Relaxed surfaces of CoNi3Si4 (P21/m)

Miller indices refer to the conventional cell with roughly a = 5.3 Å, b = 3.2 Å, c = 11.5 Å, beta = 90.1°. A slab's termination, or an adsorbate's site, needn't be the most stable one. Unless it was free, the lattice is the bulk crystal's, which may come from another functional.

A (012) slab with C added as an adsorbate (1 C, 6 Co, 18 Ni and 24 Si atoms), relaxed in r2SCAN with the first 28 atoms held:
49
Lattice="5.1233 0 0 -0.0324 13.0484 0 0 0 21.5589" pbc="T T F"
Si 0.867 8.81 5.903
Si 0.873 2.273 6.045
Si 1.634 5.551 5.99
Si 1.643 12.109 5.989
Ni 2.581 3.603 6.637
Ni 2.542 10.126 6.646
Co 0.031 0.348 6.701
Ni -0.016 6.892 6.667
Co 0.077 4.218 6.831
Ni 0.056 10.734 6.847
Ni 2.524 0.955 6.929
Ni 2.489 7.486 6.888
Si 3.529 5.524 7.545
Si 4.184 2.309 7.629
Si 4.159 8.831 7.595
Si 3.528 12.061 7.569
Si 1.55 4.048 8.597
Si 0.934 7.38 8.638
Si 1.585 10.607 8.633
Si 0.909 0.854 8.661
Co 5.078 11.953 9.349
Ni 2.58 2.161 9.441
Ni 5.078 5.426 9.363
Ni 2.578 8.695 9.439
Ni 2.513 5.982 9.62
Ni 2.511 12.515 9.617
Co 0.013 2.723 9.71
Ni 0.013 9.251 9.696
Si 4.211 0.771 10.351
Si 3.502 4.072 10.448
Si 4.156 7.293 10.426
Si 3.559 10.635 10.463
Si 0.861 12.375 11.441
Si 1.588 2.622 11.496
Si 0.933 5.807 11.474
Si 1.55 9.122 11.524
Ni 2.61 0.644 12.075
Ni 5.014 3.919 12.225
Ni 2.597 7.157 12.184
Co 5.079 1.299 12.263
Co 5.017 10.459 12.281
Ni 5.101 7.756 12.41
Ni 2.492 11.053 12.383
Ni 2.534 4.502 12.5
Si 3.445 9.11 13.061
Si 4.193 12.363 13.148
Si 4.23 5.832 13.164
Si 3.454 2.579 13.255
C 3.828 0.929 13.785

A (012) slab with C added as an adsorbate (1 C, 6 Co, 18 Ni and 24 Si atoms), relaxed in r2SCAN with the first 28 atoms held:
49
Lattice="5.1233 0 0 -0.0324 13.0484 0 0 0 21.5589" pbc="T T F"
Si 0.867 8.81 5.903
Si 0.873 2.273 6.045
Si 1.634 5.551 5.99
Si 1.643 12.109 5.989
Ni 2.581 3.603 6.637
Ni 2.542 10.126 6.646
Co 0.031 0.348 6.701
Ni -0.016 6.892 6.667
Co 0.077 4.218 6.831
Ni 0.056 10.734 6.847
Ni 2.524 0.955 6.929
Ni 2.489 7.486 6.888
Si 3.529 5.524 7.545
Si 4.184 2.309 7.629
Si 4.159 8.831 7.595
Si 3.528 12.061 7.569
Si 1.55 4.048 8.597
Si 0.934 7.38 8.638
Si 1.585 10.607 8.633
Si 0.909 0.854 8.661
Co 5.078 11.953 9.349
Ni 2.58 2.161 9.441
Ni 5.078 5.426 9.363
Ni 2.578 8.695 9.439
Ni 2.513 5.982 9.62
Ni 2.511 12.515 9.617
Co 0.013 2.723 9.71
Ni 0.013 9.251 9.696
Si 4.203 0.771 10.402
Si 3.488 4.059 10.366
Si 4.168 7.307 10.439
Si 3.547 10.63 10.467
Si 0.913 12.343 11.447
Si 1.588 2.604 11.487
Si 0.896 5.858 11.461
Si 1.547 9.106 11.53
Ni 5.024 3.903 12.123
Ni 2.584 0.687 12.232
Ni 2.614 7.165 12.168
Co 5.016 10.425 12.246
Co 5.1 1.251 12.335
Ni 2.533 4.573 12.299
Ni 2.509 11.038 12.437
Ni -0.01 7.721 12.492
Si 4.22 12.38 13.017
Si 3.451 9.083 13.058
Si 3.486 2.565 13.161
Si 4.19 5.848 13.309
C 3.842 4.19 13.817

A (012) slab with O added as an adsorbate (6 Co, 18 Ni, 1 O and 24 Si atoms), relaxed in r2SCAN with the first 28 atoms held:
49
Lattice="5.1233 0 0 -0.0324 13.0484 0 0 0 21.5589" pbc="T T F"
Si 0.867 8.81 5.903
Si 0.873 2.273 6.045
Si 1.634 5.551 5.99
Si 1.643 12.109 5.989
Ni 2.581 3.603 6.637
Ni 2.542 10.126 6.646
Co 0.031 0.348 6.701
Ni -0.016 6.892 6.667
Co 0.077 4.218 6.831
Ni 0.056 10.734 6.847
Ni 2.524 0.955 6.929
Ni 2.489 7.486 6.888
Si 3.529 5.524 7.545
Si 4.184 2.309 7.629
Si 4.159 8.831 7.595
Si 3.528 12.061 7.569
Si 1.55 4.048 8.597
Si 0.934 7.38 8.638
Si 1.585 10.607 8.633
Si 0.909 0.854 8.661
Co 5.078 11.953 9.349
Ni 2.58 2.161 9.441
Ni 5.078 5.426 9.363
Ni 2.578 8.695 9.439
Ni 2.513 5.982 9.62
Ni 2.511 12.515 9.617
Co 0.013 2.723 9.71
Ni 0.013 9.251 9.696
Si 4.175 7.286 10.246
Si 4.217 0.77 10.411
Si 3.524 4.072 10.471
Si 3.557 10.658 10.522
Si 1.527 2.692 11.538
Si 0.893 5.832 11.466
Si 1.636 9.293 11.524
Si 0.939 12.327 11.477
Ni 2.556 7.27 11.802
Ni 2.592 0.705 12.144
Ni 0.063 7.852 12.062
Co 4.987 10.435 12.301
Co 5.087 1.295 12.365
Ni 5.02 4.068 12.402
Ni 2.559 4.622 12.446
Ni 2.545 11.019 12.58
Si 3.438 2.611 13.049
Si 4.226 12.408 13.029
Si 3.979 6.24 13.185
Si 3.559 8.845 13.195
O 3.916 7.539 14.314

A (012) slab with O added as an adsorbate (6 Co, 18 Ni, 1 O and 24 Si atoms), relaxed in r2SCAN with the first 28 atoms held:
49
Lattice="5.1233 0 0 -0.0324 13.0484 0 0 0 21.5589" pbc="T T F"
Si 0.867 8.81 5.903
Si 0.873 2.273 6.045
Si 1.634 5.551 5.99
Si 1.643 12.109 5.989
Ni 2.581 3.603 6.637
Ni 2.542 10.126 6.646
Co 0.031 0.348 6.701
Ni -0.016 6.892 6.667
Co 0.077 4.218 6.831
Ni 0.056 10.734 6.847
Ni 2.524 0.955 6.929
Ni 2.489 7.486 6.888
Si 3.529 5.524 7.545
Si 4.184 2.309 7.629
Si 4.159 8.831 7.595
Si 3.528 12.061 7.569
Si 1.55 4.048 8.597
Si 0.934 7.38 8.638
Si 1.585 10.607 8.633
Si 0.909 0.854 8.661
Co 5.078 11.953 9.349
Ni 2.58 2.161 9.441
Ni 5.078 5.426 9.363
Ni 2.578 8.695 9.439
Ni 2.513 5.982 9.62
Ni 2.511 12.515 9.617
Co 0.013 2.723 9.71
Ni 0.013 9.251 9.696
Si 4.21 0.779 10.401
Si 4.161 7.295 10.423
Si 3.473 4.063 10.458
Si 3.546 10.63 10.462
Si 0.915 12.374 11.441
Si 1.588 2.595 11.488
Si 0.978 5.82 11.461
Si 1.561 9.142 11.517
Ni 2.609 0.678 12.138
Ni 5.031 3.917 12.135
Ni 2.612 7.191 12.196
Co 5.023 10.458 12.231
Co 5.09 1.28 12.352
Ni -0.01 7.761 12.402
Ni 2.516 11.067 12.423
Ni 2.504 4.501 12.474
Si 3.47 9.124 13.045
Si 4.218 12.415 13
Si 4.224 5.802 13.058
Si 3.507 2.537 13.262
O 2.719 3.323 14.369

A (012) slab with O added as an adsorbate (6 Co, 18 Ni, 1 O and 24 Si atoms), relaxed in r2SCAN with the first 28 atoms held:
49
Lattice="5.1233 0 0 -0.0324 13.0484 0 0 0 21.5589" pbc="T T F"
Si 0.867 8.81 5.903
Si 0.873 2.273 6.045
Si 1.634 5.551 5.99
Si 1.643 12.109 5.989
Ni 2.581 3.603 6.637
Ni 2.542 10.126 6.646
Co 0.031 0.348 6.701
Ni -0.016 6.892 6.667
Co 0.077 4.218 6.831
Ni 0.056 10.734 6.847
Ni 2.524 0.955 6.929
Ni 2.489 7.486 6.888
Si 3.529 5.524 7.545
Si 4.184 2.309 7.629
Si 4.159 8.831 7.595
Si 3.528 12.061 7.569
Si 1.55 4.048 8.597
Si 0.934 7.38 8.638
Si 1.585 10.607 8.633
Si 0.909 0.854 8.661
Co 5.078 11.953 9.349
Ni 2.58 2.161 9.441
Ni 5.078 5.426 9.363
Ni 2.578 8.695 9.439
Ni 2.513 5.982 9.62
Ni 2.511 12.515 9.617
Co 0.013 2.723 9.71
Ni 0.013 9.251 9.696
Si 4.215 0.778 10.41
Si 3.508 4.069 10.421
Si 4.15 7.305 10.421
Si 3.507 10.616 10.434
Si 0.924 12.385 11.431
Si 1.562 2.611 11.496
Si 0.95 5.871 11.474
Si 1.603 9.148 11.529
Co 5.005 10.463 12.105
Ni 2.612 0.678 12.158
Ni 5.043 3.958 12.214
Ni 2.613 7.208 12.166
Co 5.1 1.268 12.376
Ni 2.555 4.548 12.407
Ni 5.095 7.823 12.37
Ni 2.496 11.067 12.375
Si 3.461 2.575 13.05
Si 4.226 12.346 12.979
Si 4.217 5.908 13.092
Si 3.543 9.173 13.316
O 2.854 9.482 14.667

A (012) slab (6 Co, 18 Ni and 24 Si atoms), relaxed in r2SCAN with the first 28 atoms held:
48
Lattice="5.1233 0 0 -0.0324 13.0484 0 0 0 21.5589" pbc="T T F"
Si 0.867 8.81 5.903
Si 0.873 2.273 6.045
Si 1.634 5.551 5.99
Si 1.643 12.109 5.989
Ni 2.581 3.603 6.637
Ni 2.542 10.126 6.646
Co 0.031 0.348 6.701
Ni -0.016 6.892 6.667
Co 0.077 4.218 6.831
Ni 0.056 10.734 6.847
Ni 2.524 0.955 6.929
Ni 2.489 7.486 6.888
Si 3.529 5.524 7.545
Si 4.184 2.309 7.629
Si 4.159 8.831 7.595
Si 3.528 12.061 7.569
Si 1.55 4.048 8.597
Si 0.934 7.38 8.638
Si 1.585 10.607 8.633
Si 0.909 0.854 8.661
Co 5.078 11.953 9.349
Ni 2.58 2.161 9.441
Ni 5.078 5.426 9.363
Ni 2.578 8.695 9.439
Ni 2.513 5.982 9.62
Ni 2.511 12.515 9.617
Co 0.013 2.723 9.71
Ni 0.013 9.251 9.696
Si 4.215 0.774 10.401
Si 3.506 4.07 10.425
Si 4.158 7.297 10.421
Si 3.541 10.628 10.462
Si 0.907 12.366 11.429
Si 1.562 2.617 11.49
Si 0.932 5.845 11.462
Si 1.561 9.153 11.513
Ni 2.599 0.674 12.129
Ni 5.035 3.944 12.212
Ni 2.603 7.192 12.165
Co 5.015 10.459 12.23
Co 5.092 1.28 12.362
Ni 2.551 4.552 12.413
Ni -0.015 7.785 12.394
Ni 2.51 11.073 12.422
Si 4.217 12.404 13.014
Si 3.448 2.569 13.066
Si 3.456 9.124 13.067
Si 4.224 5.868 13.157

A (012) slab (6 Co, 18 Ni and 24 Si atoms), relaxed in HSE06+D4 with the first 28 atoms held:
48
Lattice="5.1233 0 0 -0.0324 13.0484 0 0 0 21.5589" pbc="T T F"
Si 0.867 8.81 5.903
Si 0.873 2.273 6.045
Si 1.634 5.551 5.99
Si 1.643 12.109 5.989
Ni 2.581 3.603 6.637
Ni 2.542 10.126 6.646
Co 0.031 0.348 6.701
Ni -0.016 6.892 6.667
Co 0.077 4.218 6.831
Ni 0.056 10.734 6.847
Ni 2.524 0.955 6.929
Ni 2.489 7.486 6.888
Si 3.529 5.524 7.545
Si 4.184 2.309 7.629
Si 4.159 8.831 7.595
Si 3.528 12.061 7.569
Si 1.55 4.048 8.597
Si 0.934 7.38 8.638
Si 1.585 10.607 8.633
Si 0.909 0.854 8.661
Co 5.078 11.953 9.349
Ni 2.58 2.161 9.441
Ni 5.078 5.426 9.363
Ni 2.578 8.695 9.439
Ni 2.513 5.982 9.62
Ni 2.511 12.515 9.617
Co 0.013 2.723 9.71
Ni 0.013 9.251 9.696
Si 4.221 0.779 10.335
Si 3.516 4.079 10.365
Si 4.157 7.296 10.37
Si 3.542 10.621 10.395
Si 1.535 2.641 11.436
Si 0.951 5.865 11.392
Si 0.927 12.383 11.366
Si 1.53 9.175 11.453
Ni 2.591 0.709 12.052
Ni 2.595 7.222 12.104
Co 5.011 10.498 12.145
Ni 5.041 3.975 12.163
Co 5.089 1.289 12.278
Ni 2.547 4.567 12.343
Ni -0.01 7.801 12.339
Ni 2.504 11.087 12.354
Si 3.468 2.585 12.906
Si 3.475 9.153 12.897
Si 4.202 12.423 12.85
Si 4.216 5.895 13.019

A (012) slab with C added as an adsorbate (1 C, 6 Co, 18 Ni and 24 Si atoms), relaxed in HSE06+D4 with the first 28 atoms held:
49
Lattice="5.1233 0 0 -0.0324 13.0484 0 0 0 21.5589" pbc="T T F"
Si 0.867 8.81 5.903
Si 0.873 2.273 6.045
Si 1.634 5.551 5.99
Si 1.643 12.109 5.989
Ni 2.581 3.603 6.637
Ni 2.542 10.126 6.646
Co 0.031 0.348 6.701
Ni -0.016 6.892 6.667
Co 0.077 4.218 6.831
Ni 0.056 10.734 6.847
Ni 2.524 0.955 6.929
Ni 2.489 7.486 6.888
Si 3.529 5.524 7.545
Si 4.184 2.309 7.629
Si 4.159 8.831 7.595
Si 3.528 12.061 7.569
Si 1.55 4.048 8.597
Si 0.934 7.38 8.638
Si 1.585 10.607 8.633
Si 0.909 0.854 8.661
Co 5.078 11.953 9.349
Ni 2.58 2.161 9.441
Ni 5.078 5.426 9.363
Ni 2.578 8.695 9.439
Ni 2.513 5.982 9.62
Ni 2.511 12.515 9.617
Co 0.013 2.723 9.71
Ni 0.013 9.251 9.696
Si 4.214 0.774 10.3
Si 3.509 4.073 10.385
Si 4.155 7.295 10.373
Si 3.566 10.639 10.399
Si 1.56 2.647 11.442
Si 0.95 5.833 11.408
Si 0.863 12.409 11.379
Si 1.513 9.158 11.463
Ni 2.591 0.686 11.979
Ni 2.585 7.198 12.121
Co 5.074 1.334 12.181
Ni 5.01 3.957 12.163
Co 5.011 10.517 12.198
Ni 5.1 7.786 12.349
Ni 2.487 11.092 12.296
Ni 2.526 4.514 12.436
Si 3.46 9.158 12.883
Si 4.211 5.864 13.009
Si 4.181 12.417 13.031
Si 3.463 2.589 13.142
C 3.842 0.963 13.708

A (012) slab with O added as an adsorbate (6 Co, 18 Ni, 1 O and 24 Si atoms), relaxed in HSE06+D4 with the first 28 atoms held:
49
Lattice="5.1233 0 0 -0.0324 13.0484 0 0 0 21.5589" pbc="T T F"
Si 0.867 8.81 5.903
Si 0.873 2.273 6.045
Si 1.634 5.551 5.99
Si 1.643 12.109 5.989
Ni 2.581 3.603 6.637
Ni 2.542 10.126 6.646
Co 0.031 0.348 6.701
Ni -0.016 6.892 6.667
Co 0.077 4.218 6.831
Ni 0.056 10.734 6.847
Ni 2.524 0.955 6.929
Ni 2.489 7.486 6.888
Si 3.529 5.524 7.545
Si 4.184 2.309 7.629
Si 4.159 8.831 7.595
Si 3.528 12.061 7.569
Si 1.55 4.048 8.597
Si 0.934 7.38 8.638
Si 1.585 10.607 8.633
Si 0.909 0.854 8.661
Co 5.078 11.953 9.349
Ni 2.58 2.161 9.441
Ni 5.078 5.426 9.363
Ni 2.578 8.695 9.439
Ni 2.513 5.982 9.62
Ni 2.511 12.515 9.617
Co 0.013 2.723 9.71
Ni 0.013 9.251 9.696
Si 4.167 7.288 10.209
Si 4.224 0.773 10.346
Si 3.527 4.08 10.402
Si 3.552 10.645 10.456
Si 0.914 5.846 11.398
Si 0.965 12.333 11.412
Si 1.499 2.731 11.487
Si 1.616 9.323 11.458
Ni 2.552 7.302 11.745
Ni 0.086 7.862 12.006
Ni 2.583 0.742 12.057
Co 4.979 10.459 12.204
Co 5.089 1.305 12.274
Ni 5.025 4.116 12.367
Ni 2.563 4.647 12.368
Ni 2.537 11.029 12.518
Si 3.465 2.632 12.881
Si 4.205 12.423 12.852
Si 3.999 6.247 13.061
Si 3.576 8.878 13.067
O 3.967 7.567 14.163

A (012) slab with H added as an adsorbate (6 Co, 1 H, 18 Ni and 24 Si atoms), relaxed in r2SCAN with the first 28 atoms held:
49
Lattice="5.1233 0 0 -0.0324 13.0484 0 0 0 21.5589" pbc="T T F"
Si 0.867 8.81 5.903
Si 0.873 2.273 6.045
Si 1.634 5.551 5.99
Si 1.643 12.109 5.989
Ni 2.581 3.603 6.637
Ni 2.542 10.126 6.646
Co 0.031 0.348 6.701
Ni -0.016 6.892 6.667
Co 0.077 4.218 6.831
Ni 0.056 10.734 6.847
Ni 2.524 0.955 6.929
Ni 2.489 7.486 6.888
Si 3.529 5.524 7.545
Si 4.184 2.309 7.629
Si 4.159 8.831 7.595
Si 3.528 12.061 7.569
Si 1.55 4.048 8.597
Si 0.934 7.38 8.638
Si 1.585 10.607 8.633
Si 0.909 0.854 8.661
Co 5.078 11.953 9.349
Ni 2.58 2.161 9.441
Ni 5.078 5.426 9.363
Ni 2.578 8.695 9.439
Ni 2.513 5.982 9.62
Ni 2.511 12.515 9.617
Co 0.013 2.723 9.71
Ni 0.013 9.251 9.696
Si 4.212 0.774 10.4
Si 3.498 4.064 10.405
Si 4.153 7.302 10.393
Si 3.548 10.637 10.465
Si 0.909 12.37 11.432
Si 1.572 2.623 11.487
Si 0.929 5.865 11.494
Si 1.581 9.165 11.508
Ni 2.6 0.683 12.141
Ni 5.036 3.953 12.161
Ni 2.628 7.194 12.189
Co 5.02 10.462 12.232
Ni -0.012 7.806 12.331
Co 5.093 1.288 12.353
Ni 2.557 4.559 12.391
Ni 2.517 11.079 12.426
Si 4.222 12.411 13.022
Si 3.462 2.602 13.057
Si 3.468 9.116 13.057
Si 4.216 5.853 13.226
H 4.65 5.93 14.651

A (012) slab with H added as an adsorbate (6 Co, 1 H, 18 Ni and 24 Si atoms), relaxed in r2SCAN with the first 28 atoms held:
49
Lattice="5.1233 0 0 -0.0324 13.0484 0 0 0 21.5589" pbc="T T F"
Si 0.867 8.81 5.903
Si 0.873 2.273 6.045
Si 1.634 5.551 5.99
Si 1.643 12.109 5.989
Ni 2.581 3.603 6.637
Ni 2.542 10.126 6.646
Co 0.031 0.348 6.701
Ni -0.016 6.892 6.667
Co 0.077 4.218 6.831
Ni 0.056 10.734 6.847
Ni 2.524 0.955 6.929
Ni 2.489 7.486 6.888
Si 3.529 5.524 7.545
Si 4.184 2.309 7.629
Si 4.159 8.831 7.595
Si 3.528 12.061 7.569
Si 1.55 4.048 8.597
Si 0.934 7.38 8.638
Si 1.585 10.607 8.633
Si 0.909 0.854 8.661
Co 5.078 11.953 9.349
Ni 2.58 2.161 9.441
Ni 5.078 5.426 9.363
Ni 2.578 8.695 9.439
Ni 2.513 5.982 9.62
Ni 2.511 12.515 9.617
Co 0.013 2.723 9.71
Ni 0.013 9.251 9.696
Si 4.222 0.77 10.411
Si 3.506 4.067 10.424
Si 4.158 7.297 10.421
Si 3.552 10.637 10.472
Si 0.893 12.346 11.41
Si 1.552 2.612 11.491
Si 0.934 5.841 11.461
Si 1.561 9.162 11.519
Ni 2.597 0.671 12.084
Ni 5.034 3.941 12.221
Ni 2.601 7.192 12.167
Co 5.015 10.458 12.251
Co 5.113 1.276 12.396
Ni 2.55 4.547 12.41
Ni -0.015 7.784 12.395
Ni 2.513 11.078 12.437
Si 3.441 2.56 13.071
Si 4.224 5.868 13.144
Si 3.454 9.124 13.064
Si 4.214 12.41 13.061
H 5.12 0.452 13.9

A (012) slab with S added as an adsorbate (6 Co, 18 Ni, 1 S and 24 Si atoms), relaxed in r2SCAN with the first 28 atoms held:
49
Lattice="5.1233 0 0 -0.0324 13.0484 0 0 0 21.5589" pbc="T T F"
Si 0.867 8.81 5.903
Si 0.873 2.273 6.045
Si 1.634 5.551 5.99
Si 1.643 12.109 5.989
Ni 2.581 3.603 6.637
Ni 2.542 10.126 6.646
Co 0.031 0.348 6.701
Ni -0.016 6.892 6.667
Co 0.077 4.218 6.831
Ni 0.056 10.734 6.847
Ni 2.524 0.955 6.929
Ni 2.489 7.486 6.888
Si 3.529 5.524 7.545
Si 4.184 2.309 7.629
Si 4.159 8.831 7.595
Si 3.528 12.061 7.569
Si 1.55 4.048 8.597
Si 0.934 7.38 8.638
Si 1.585 10.607 8.633
Si 0.909 0.854 8.661
Co 5.078 11.953 9.349
Ni 2.58 2.161 9.441
Ni 5.078 5.426 9.363
Ni 2.578 8.695 9.439
Ni 2.513 5.982 9.62
Ni 2.511 12.515 9.617
Co 0.013 2.723 9.71
Ni 0.013 9.251 9.696
Si 4.225 0.765 10.332
Si 3.5 4.077 10.444
Si 4.159 7.298 10.425
Si 3.559 10.638 10.479
Si 0.86 12.388 11.446
Si 1.591 2.69 11.479
Si 0.954 5.834 11.484
Si 1.548 9.184 11.532
Ni 2.597 0.717 11.931
Co 0.009 1.347 12.238
Ni 5.014 3.951 12.229
Ni 2.603 7.206 12.184
Co 5.005 10.515 12.292
Ni 5.103 7.799 12.401
Ni 2.502 11.109 12.418
Ni 2.562 4.515 12.5
Si 4.233 5.868 13.142
Si 3.45 9.157 13.068
Si 4.131 12.525 13.083
Si 3.469 2.449 13.162
S 4.607 1.064 14.558

A (012) slab with S added as an adsorbate (6 Co, 18 Ni, 1 S and 24 Si atoms), relaxed in r2SCAN with the first 28 atoms held:
49
Lattice="5.1233 0 0 -0.0324 13.0484 0 0 0 21.5589" pbc="T T F"
Si 0.867 8.81 5.903
Si 0.873 2.273 6.045
Si 1.634 5.551 5.99
Si 1.643 12.109 5.989
Ni 2.581 3.603 6.637
Ni 2.542 10.126 6.646
Co 0.031 0.348 6.701
Ni -0.016 6.892 6.667
Co 0.077 4.218 6.831
Ni 0.056 10.734 6.847
Ni 2.524 0.955 6.929
Ni 2.489 7.486 6.888
Si 3.529 5.524 7.545
Si 4.184 2.309 7.629
Si 4.159 8.831 7.595
Si 3.528 12.061 7.569
Si 1.55 4.048 8.597
Si 0.934 7.38 8.638
Si 1.585 10.607 8.633
Si 0.909 0.854 8.661
Co 5.078 11.953 9.349
Ni 2.58 2.161 9.441
Ni 5.078 5.426 9.363
Ni 2.578 8.695 9.439
Ni 2.513 5.982 9.62
Ni 2.511 12.515 9.617
Co 0.013 2.723 9.71
Ni 0.013 9.251 9.696
Si 4.186 7.296 10.339
Si 4.215 0.773 10.408
Si 3.51 4.065 10.443
Si 3.532 10.642 10.477
Si 1.545 2.638 11.512
Si 0.913 5.823 11.458
Si 1.599 9.22 11.501
Si 0.924 12.348 11.451
Ni 2.585 7.225 11.925
Ni 2.598 0.674 12.139
Co 4.994 10.451 12.217
Ni 5.023 3.998 12.322
Ni 0.04 7.814 12.26
Co 5.089 1.278 12.369
Ni 2.538 4.551 12.426
Ni 2.529 11.031 12.507
Si 4.225 12.388 13.025
Si 3.439 2.571 13.068
Si 4.087 6.006 13.136
Si 3.494 8.982 13.128
S 4.53 7.573 14.618

A (012) slab with S added as an adsorbate (6 Co, 18 Ni, 1 S and 24 Si atoms), relaxed in r2SCAN with the first 28 atoms held:
49
Lattice="5.1233 0 0 -0.0324 13.0484 0 0 0 21.5589" pbc="T T F"
Si 0.867 8.81 5.903
Si 0.873 2.273 6.045
Si 1.634 5.551 5.99
Si 1.643 12.109 5.989
Ni 2.581 3.603 6.637
Ni 2.542 10.126 6.646
Co 0.031 0.348 6.701
Ni -0.016 6.892 6.667
Co 0.077 4.218 6.831
Ni 0.056 10.734 6.847
Ni 2.524 0.955 6.929
Ni 2.489 7.486 6.888
Si 3.529 5.524 7.545
Si 4.184 2.309 7.629
Si 4.159 8.831 7.595
Si 3.528 12.061 7.569
Si 1.55 4.048 8.597
Si 0.934 7.38 8.638
Si 1.585 10.607 8.633
Si 0.909 0.854 8.661
Co 5.078 11.953 9.349
Ni 2.58 2.161 9.441
Ni 5.078 5.426 9.363
Ni 2.578 8.695 9.439
Ni 2.513 5.982 9.62
Ni 2.511 12.515 9.617
Co 0.013 2.723 9.71
Ni 0.013 9.251 9.696
Si 4.212 0.763 10.414
Si 3.499 4.063 10.429
Si 4.17 7.314 10.452
Si 3.563 10.631 10.491
Si 1.565 9.115 11.443
Si 0.873 12.286 11.443
Si 1.538 2.546 11.495
Si 0.937 5.799 11.465
Ni 2.575 0.606 12.14
Ni 5.022 3.894 12.233
Ni 2.578 7.171 12.167
Co 5.03 10.366 12.338
Co 5.082 1.194 12.399
Ni 2.519 4.471 12.432
Ni 2.486 10.997 12.423
Ni -0.002 7.74 12.476
Si 4.164 12.316 13.046
Si 3.434 2.493 13.055
Si 4.158 5.824 13.069
Si 3.287 9.054 13.284
S 0.053 9.111 14.27

A (012) slab with H added as an adsorbate (6 Co, 1 H, 18 Ni and 24 Si atoms), relaxed in HSE06+D4 with the first 28 atoms held:
49
Lattice="5.1233 0 0 -0.0324 13.0484 0 0 0 21.5589" pbc="T T F"
Si 0.867 8.81 5.903
Si 0.873 2.273 6.045
Si 1.634 5.551 5.99
Si 1.643 12.109 5.989
Ni 2.581 3.603 6.637
Ni 2.542 10.126 6.646
Co 0.031 0.348 6.701
Ni -0.016 6.892 6.667
Co 0.077 4.218 6.831
Ni 0.056 10.734 6.847
Ni 2.524 0.955 6.929
Ni 2.489 7.486 6.888
Si 3.529 5.524 7.545
Si 4.184 2.309 7.629
Si 4.159 8.831 7.595
Si 3.528 12.061 7.569
Si 1.55 4.048 8.597
Si 0.934 7.38 8.638
Si 1.585 10.607 8.633
Si 0.909 0.854 8.661
Co 5.078 11.953 9.349
Ni 2.58 2.161 9.441
Ni 5.078 5.426 9.363
Ni 2.578 8.695 9.439
Ni 2.513 5.982 9.62
Ni 2.511 12.515 9.617
Co 0.013 2.723 9.71
Ni 0.013 9.251 9.696
Si 4.218 0.778 10.338
Si 4.153 7.299 10.339
Si 3.508 4.071 10.351
Si 3.55 10.633 10.399
Si 1.547 2.653 11.436
Si 0.947 5.878 11.419
Si 1.547 9.193 11.442
Si 0.93 12.388 11.369
Ni 2.592 0.72 12.062
Ni 5.041 3.985 12.114
Ni 2.623 7.224 12.104
Co 5.013 10.501 12.143
Co 5.091 1.299 12.27
Ni 2.556 4.577 12.323
Ni -0.004 7.821 12.267
Ni 2.511 11.096 12.354
Si 3.479 2.616 12.907
Si 3.486 9.143 12.879
Si 4.208 12.434 12.859
Si 4.215 5.882 13.109
H 4.675 6.017 14.525

A (012) slab with S added as an adsorbate (6 Co, 18 Ni, 1 S and 24 Si atoms), relaxed in HSE06+D4 with the first 28 atoms held:
49
Lattice="5.1233 0 0 -0.0324 13.0484 0 0 0 21.5589" pbc="T T F"
Si 0.867 8.81 5.903
Si 0.873 2.273 6.045
Si 1.634 5.551 5.99
Si 1.643 12.109 5.989
Ni 2.581 3.603 6.637
Ni 2.542 10.126 6.646
Co 0.031 0.348 6.701
Ni -0.016 6.892 6.667
Co 0.077 4.218 6.831
Ni 0.056 10.734 6.847
Ni 2.524 0.955 6.929
Ni 2.489 7.486 6.888
Si 3.529 5.524 7.545
Si 4.184 2.309 7.629
Si 4.159 8.831 7.595
Si 3.528 12.061 7.569
Si 1.55 4.048 8.597
Si 0.934 7.38 8.638
Si 1.585 10.607 8.633
Si 0.909 0.854 8.661
Co 5.078 11.953 9.349
Ni 2.58 2.161 9.441
Ni 5.078 5.426 9.363
Ni 2.578 8.695 9.439
Ni 2.513 5.982 9.62
Ni 2.511 12.515 9.617
Co 0.013 2.723 9.71
Ni 0.013 9.251 9.696
Si 4.222 0.776 10.346
Si 4.181 7.297 10.29
Si 3.516 4.073 10.376
Si 3.533 10.635 10.413
Si 0.932 5.847 11.392
Si 1.583 9.258 11.439
Si 0.948 12.36 11.39
Si 1.522 2.677 11.46
Ni 2.577 7.267 11.851
Ni 2.59 0.714 12.059
Co 4.988 10.483 12.127
Ni 0.056 7.841 12.19
Co 5.093 1.29 12.28
Ni 5.029 4.043 12.266
Ni 2.544 4.585 12.349
Ni 2.524 11.046 12.446
Si 3.467 2.598 12.899
Si 4.21 12.408 12.867
Si 4.095 6.047 13.011
Si 3.518 9.015 12.995
S 4.482 7.618 14.505
